Relaxed structures from a DFT study of pyridine adsorbed on amorphous HfO2 with 6.7 OH per nm²

They can include metastable forms and reference structures, such as a clean host or a free molecule. Learned potentials proposed many of the starting structures, and made any amorphous part.

A slab (C5H19Hf28NO63), relaxed in r2SCAN+rVV10 with the first 49 atoms held:
116
Lattice="11.0452 0 0 -0.3012 10.8186 0 0 0 34" pbc="T T F"
H 3.936 6.808 5
O 4.146 7.473 5.655
H 0.503 1.544 6.021
H 2.618 3.776 6.006
O 1.034 0.885 6.479
O 1.971 3.436 6.627
H 6.892 8.544 6.691
O 1.544 9.102 6.869
O 9.528 8.735 7.066
Hf 3.057 7.979 7.209
H 4.377 10.627 7.22
O 2.018 6.307 7.3
O 4.565 9.685 7.311
O 6.901 8.257 7.61
Hf -0.088 9.996 7.559
O 10.165 4.413 7.75
Hf 2.333 1.742 7.914
O 4.261 1.958 7.916
Hf 1.026 4.792 7.981
H 6.879 6.044 7.958
O 9.872 0.572 8.287
O 6.962 5.309 8.578
O 7.571 2.533 8.751
Hf 8.725 8.243 8.782
O 1.72 0.124 8.932
Hf 5.617 9.168 9.042
O 1.548 3.061 9.13
Hf 8.717 4.309 9.109
O 3.958 7.954 9.117
Hf 5.618 2.347 9.356
O 9.403 6.454 9.389
O 10.53 9.066 9.431
O 5.564 0.263 9.567
Hf 8.797 1.012 9.78
O 7.66 9.826 9.836
O 0.983 5.385 9.872
O 5.046 4.194 9.951
O 6.887 7.56 9.973
O 9.74 2.813 10.215
Hf 6.206 5.764 10.69
O 1.466 8.172 10.661
Hf 0.733 10.249 10.7
Hf -0.152 6.857 10.828
Hf 0.517 3.438 10.92
O 7.726 4.499 10.956
O 4.279 2.079 11.061
O 6.846 1.814 11.203
Hf 3.387 7.977 11.179
O 5.192 9.052 11.168
O 9.982 0.157 11.235
O 0.992 1.484 11.344
O 4.171 6.111 11.328
O 2.795 10.164 11.548
Hf 5.185 0.302 11.642
O 10.299 5.035 11.595
Hf 4.023 4.001 11.764
O 9.397 8.087 11.795
Hf 7.368 8.718 11.771
O 2.084 3.874 12.171
O 6.723 6.893 12.475
Hf 7.48 3.124 12.595
O 5.768 4.243 12.607
O 6.683 10.466 12.555
O 0.45 9.893 12.721
O 0.389 6.864 12.919
Hf 10.784 1.058 12.97
O 8.851 1.71 13.189
O -0.082 3.149 13.239
O 3.016 8.105 13.246
O 4.394 0.182 13.512
Hf 10.226 5.143 13.581
Hf 10.149 8.575 13.739
Hf 2.24 10.074 13.742
O 8.279 4.695 13.793
H 5.807 4.84 13.935
O 7.946 8.753 13.865
O 3.204 5.206 14.024
O 1.555 1.221 14.082
O 6.552 1.886 14.109
Hf 7.948 0.182 14.241
Hf 1.854 3.314 14.166
O 3.889 2.863 14.314
Hf 7.421 6.69 14.377
Hf 1.926 6.8 14.379
O 9.65 10.499 14.357
O 9.46 6.82 14.631
O 0.745 5.046 14.827
O 5.898 5.268 14.862
O 0.984 8.612 14.866
Hf 4.912 1.302 15.079
O 3.102 10.646 15.698
O 6.139 10.642 15.677
H 7.417 3.105 15.783
Hf 4.177 4.66 15.797
H 6.028 9.706 15.925
O 6.647 7.594 15.988
N 8.841 1.646 16.093
O 2.958 6.45 16.178
C 8.332 2.868 16.307
O 2.333 3.594 16.261
H 10.39 0.35 16.501
H 2.507 10.658 16.451
O 5.017 2.779 16.62
H 1.656 4.199 16.587
H 6.051 7.081 16.555
C 9.99 1.333 16.715
H 3.178 6.914 16.989
C 8.946 3.812 17.117
H 8.5 4.795 17.225
C 10.664 2.217 17.543
H 5.365 2.767 17.512
O 4.907 5.506 17.5
C 10.138 3.486 17.744
H 0.556 1.92 17.994
H 5.635 5.144 18.009
H 10.652 4.207 18.369

A slab (C5H19Hf28NO63), relaxed in r2SCAN+rVV10 with the first 49 atoms held:
116
Lattice="11.0452 0 0 -0.3012 10.8186 0 0 0 34" pbc="T T F"
H 3.936 6.808 5
O 4.146 7.473 5.655
H 0.503 1.544 6.021
H 2.618 3.776 6.006
O 1.034 0.885 6.479
O 1.971 3.436 6.627
H 6.892 8.544 6.691
O 1.544 9.102 6.869
O 9.528 8.735 7.066
Hf 3.057 7.979 7.209
H 4.377 10.627 7.22
O 2.018 6.307 7.3
O 4.565 9.685 7.311
O 6.901 8.257 7.61
Hf -0.088 9.996 7.559
O 10.165 4.413 7.75
Hf 2.333 1.742 7.914
O 4.261 1.958 7.916
Hf 1.026 4.792 7.981
H 6.879 6.044 7.958
O 9.872 0.572 8.287
O 6.962 5.309 8.578
O 7.571 2.533 8.751
Hf 8.725 8.243 8.782
O 1.72 0.124 8.932
Hf 5.617 9.168 9.042
O 1.548 3.061 9.13
Hf 8.717 4.309 9.109
O 3.958 7.954 9.117
Hf 5.618 2.347 9.356
O 9.403 6.454 9.389
O 10.53 9.066 9.431
O 5.564 0.263 9.567
Hf 8.797 1.012 9.78
O 7.66 9.826 9.836
O 0.983 5.385 9.872
O 5.046 4.194 9.951
O 6.887 7.56 9.973
O 9.74 2.813 10.215
Hf 6.206 5.764 10.69
O 1.466 8.172 10.661
Hf 0.733 10.249 10.7
Hf -0.152 6.857 10.828
Hf 0.517 3.438 10.92
O 7.726 4.499 10.956
O 4.279 2.079 11.061
O 6.846 1.814 11.203
Hf 3.387 7.977 11.179
O 5.192 9.052 11.168
O 9.988 0.159 11.232
O 0.997 1.487 11.346
O 4.171 6.111 11.332
O 2.795 10.167 11.548
Hf 5.187 0.301 11.643
O 10.296 5.036 11.594
Hf 4.026 3.993 11.769
O 9.398 8.09 11.795
Hf 7.368 8.715 11.771
O 2.082 3.898 12.173
O 6.726 6.892 12.474
Hf 7.48 3.126 12.596
O 5.771 4.253 12.61
O 6.687 10.465 12.552
O 0.452 9.893 12.721
O 0.39 6.863 12.914
Hf 10.784 1.058 12.968
O 8.853 1.712 13.188
O -0.079 3.148 13.232
O 3.015 8.107 13.245
O 4.402 0.169 13.514
Hf 10.226 5.138 13.579
Hf 10.148 8.576 13.737
Hf 2.242 10.078 13.742
O 8.279 4.694 13.8
H 5.793 4.86 13.934
O 7.941 8.747 13.87
O 1.551 1.22 14.086
O 6.554 1.888 14.103
O 3.204 5.217 14.052
Hf 7.946 0.184 14.24
Hf 1.857 3.314 14.162
O 3.884 2.859 14.264
O 9.648 10.496 14.348
Hf 7.432 6.685 14.377
Hf 1.918 6.802 14.366
O 9.47 6.819 14.625
O 0.743 5.043 14.827
O 5.888 5.288 14.862
O 0.984 8.612 14.867
Hf 4.909 1.319 15.072
O 6.13 10.65 15.67
O 3.094 10.668 15.703
H 7.436 3.088 15.811
Hf 4.182 4.678 15.812
H 6.014 9.72 15.929
O 6.7 7.572 16.021
N 8.848 1.612 16.097
O 2.949 6.483 16.19
C 8.345 2.833 16.337
O 2.343 3.593 16.256
H 2.468 10.749 16.427
H 10.38 0.293 16.489
O 5.018 2.793 16.585
H 1.651 4.188 16.574
H 6.179 7.001 16.602
C 9.988 1.274 16.721
H 3.037 7.062 16.948
C 8.955 3.75 17.18
H 8.501 4.724 17.323
H 5.419 2.942 17.445
C 10.662 2.132 17.576
O 4.992 5.299 17.557
C 10.141 3.398 17.807
H 0.546 1.816 18.029
H 4.71 5.937 18.211
H 10.651 4.096 18.46

A slab (C5H19Hf28NO63), relaxed in r2SCAN+rVV10 with the first 49 atoms held:
116
Lattice="11.0452 0 0 -0.3012 10.8186 0 0 0 34" pbc="T T F"
H 3.936 6.808 5
O 4.146 7.473 5.655
H 0.503 1.544 6.021
H 2.618 3.776 6.006
O 1.034 0.885 6.479
O 1.971 3.436 6.627
H 6.892 8.544 6.691
O 1.544 9.102 6.869
O 9.528 8.735 7.066
Hf 3.057 7.979 7.209
H 4.377 10.627 7.22
O 2.018 6.307 7.3
O 4.565 9.685 7.311
O 6.901 8.257 7.61
Hf -0.088 9.996 7.559
O 10.165 4.413 7.75
Hf 2.333 1.742 7.914
O 4.261 1.958 7.916
Hf 1.026 4.792 7.981
H 6.879 6.044 7.958
O 9.872 0.572 8.287
O 6.962 5.309 8.578
O 7.571 2.533 8.751
Hf 8.725 8.243 8.782
O 1.72 0.124 8.932
Hf 5.617 9.168 9.042
O 1.548 3.061 9.13
Hf 8.717 4.309 9.109
O 3.958 7.954 9.117
Hf 5.618 2.347 9.356
O 9.403 6.454 9.389
O 10.53 9.066 9.431
O 5.564 0.263 9.567
Hf 8.797 1.012 9.78
O 7.66 9.826 9.836
O 0.983 5.385 9.872
O 5.046 4.194 9.951
O 6.887 7.56 9.973
O 9.74 2.813 10.215
Hf 6.206 5.764 10.69
O 1.466 8.172 10.661
Hf 0.733 10.249 10.7
Hf -0.152 6.857 10.828
Hf 0.517 3.438 10.92
O 7.726 4.499 10.956
O 4.279 2.079 11.061
O 6.846 1.814 11.203
Hf 3.387 7.977 11.179
O 5.192 9.052 11.168
O 9.982 0.157 11.236
O 0.991 1.483 11.343
O 4.172 6.111 11.328
O 2.796 10.164 11.548
Hf 5.184 0.302 11.642
O 10.298 5.035 11.595
Hf 4.023 4.001 11.764
O 9.397 8.086 11.794
Hf 7.368 8.718 11.77
O 2.084 3.873 12.171
O 6.723 6.892 12.474
Hf 7.481 3.122 12.597
O 5.768 4.24 12.609
O 6.682 10.465 12.553
O 0.452 9.892 12.72
O 0.39 6.863 12.919
Hf 10.784 1.057 12.97
O 8.851 1.709 13.195
O -0.081 3.148 13.239
O 3.016 8.105 13.247
O 4.394 0.185 13.512
Hf 10.226 5.141 13.581
Hf 10.15 8.572 13.737
Hf 2.24 10.075 13.742
O 8.279 4.693 13.796
H 5.808 4.838 13.937
O 7.945 8.751 13.864
O 3.204 5.204 14.024
O 1.555 1.22 14.081
O 6.556 1.886 14.115
Hf 7.947 0.176 14.241
Hf 1.854 3.313 14.166
O 3.89 2.862 14.317
Hf 7.42 6.689 14.377
Hf 1.926 6.8 14.379
O 9.651 10.494 14.353
O 9.459 6.819 14.631
O 0.745 5.045 14.827
O 5.898 5.267 14.863
O 0.984 8.611 14.866
Hf 4.915 1.302 15.082
O 3.1 10.649 15.699
O 6.134 10.632 15.672
H 7.491 3.11 15.772
Hf 4.177 4.659 15.798
H 6.023 9.695 15.916
O 6.642 7.597 15.984
N 8.843 1.589 16.111
O 2.957 6.448 16.179
C 8.383 2.832 16.317
O 2.332 3.591 16.262
H 2.499 10.669 16.448
H 10.317 0.219 16.555
O 5.021 2.779 16.622
H 1.655 4.195 16.591
H 6.045 7.083 16.55
C 9.957 1.219 16.763
H 3.178 6.914 16.989
C 9.019 3.742 17.149
H 8.617 4.744 17.252
H 5.354 2.767 17.52
O 4.907 5.505 17.501
C 10.648 2.066 17.615
C 10.176 3.356 17.809
H 5.645 5.147 17.997
H 0.511 1.722 18.092
H 10.705 4.049 18.454

A slab (C5H19Hf28NO63), relaxed in r2SCAN+rVV10 with the first 49 atoms held:
116
Lattice="11.0452 0 0 -0.3012 10.8186 0 0 0 34" pbc="T T F"
H 3.936 6.808 5
O 4.146 7.473 5.655
H 0.503 1.544 6.021
H 2.618 3.776 6.006
O 1.034 0.885 6.479
O 1.971 3.436 6.627
H 6.892 8.544 6.691
O 1.544 9.102 6.869
O 9.528 8.735 7.066
Hf 3.057 7.979 7.209
H 4.377 10.627 7.22
O 2.018 6.307 7.3
O 4.565 9.685 7.311
O 6.901 8.257 7.61
Hf -0.088 9.996 7.559
O 10.165 4.413 7.75
Hf 2.333 1.742 7.914
O 4.261 1.958 7.916
Hf 1.026 4.792 7.981
H 6.879 6.044 7.958
O 9.872 0.572 8.287
O 6.962 5.309 8.578
O 7.571 2.533 8.751
Hf 8.725 8.243 8.782
O 1.72 0.124 8.932
Hf 5.617 9.168 9.042
O 1.548 3.061 9.13
Hf 8.717 4.309 9.109
O 3.958 7.954 9.117
Hf 5.618 2.347 9.356
O 9.403 6.454 9.389
O 10.53 9.066 9.431
O 5.564 0.263 9.567
Hf 8.797 1.012 9.78
O 7.66 9.826 9.836
O 0.983 5.385 9.872
O 5.046 4.194 9.951
O 6.887 7.56 9.973
O 9.74 2.813 10.215
Hf 6.206 5.764 10.69
O 1.466 8.172 10.661
Hf 0.733 10.249 10.7
Hf -0.152 6.857 10.828
Hf 0.517 3.438 10.92
O 7.726 4.499 10.956
O 4.279 2.079 11.061
O 6.846 1.814 11.203
Hf 3.387 7.977 11.179
O 5.192 9.052 11.168
O 9.962 0.165 11.261
O 0.986 1.481 11.346
O 4.175 6.114 11.332
O 2.793 10.178 11.545
Hf 5.154 0.299 11.634
O 10.295 5.04 11.593
Hf 7.383 8.695 11.747
Hf 4.032 3.995 11.782
O 9.408 8.09 11.797
O 2.084 3.902 12.15
O 6.734 6.888 12.467
O 6.694 10.459 12.493
Hf 7.489 3.128 12.604
O 5.788 4.252 12.603
O 0.451 9.906 12.731
O 0.396 6.87 12.918
Hf 10.788 1.062 12.991
O -0.07 3.157 13.221
O 3.022 8.118 13.243
O 8.862 1.724 13.26
O 4.429 0.15 13.522
Hf 10.234 5.152 13.576
O 8.29 4.707 13.793
Hf 10.162 8.594 13.755
O 7.942 8.758 13.844
Hf 2.252 10.088 13.758
H 5.809 4.871 13.908
O 3.216 5.212 14.013
Hf 7.91 0.133 14.147
O 1.559 1.23 14.085
O 6.574 1.874 14.106
Hf 1.868 3.33 14.137
O 3.892 2.849 14.191
Hf 7.436 6.691 14.377
Hf 1.942 6.804 14.371
O 9.628 10.517 14.399
O 9.477 6.833 14.633
O 0.763 5.049 14.817
O 5.895 5.31 14.831
O 0.996 8.622 14.863
Hf 4.915 1.36 15.07
O 3.115 10.699 15.703
O 6.207 10.68 15.681
Hf 4.212 4.681 15.797
O 6.702 7.586 16.006
H 6.09 9.753 15.957
O 2.383 3.57 16.224
O 2.963 6.463 16.171
H 2.525 10.745 16.46
O 5.056 2.84 16.562
H 1.741 4.177 16.611
H 6.12 7.075 16.591
H 0.219 2.448 16.7
H 10.285 4.764 16.691
C 10.219 2.618 16.94
C 9.682 3.899 16.938
H 3.161 6.924 16.99
H 5.9 2.961 17.08
C 8.334 4.053 17.231
H 7.865 5.034 17.205
H 9.78 0.532 17.287
C 9.4 1.546 17.272
O 4.942 5.542 17.479
C 8.074 1.803 17.586
N 7.541 3.03 17.553
H 7.4 0.997 17.852
H 5.482 5.04 18.094
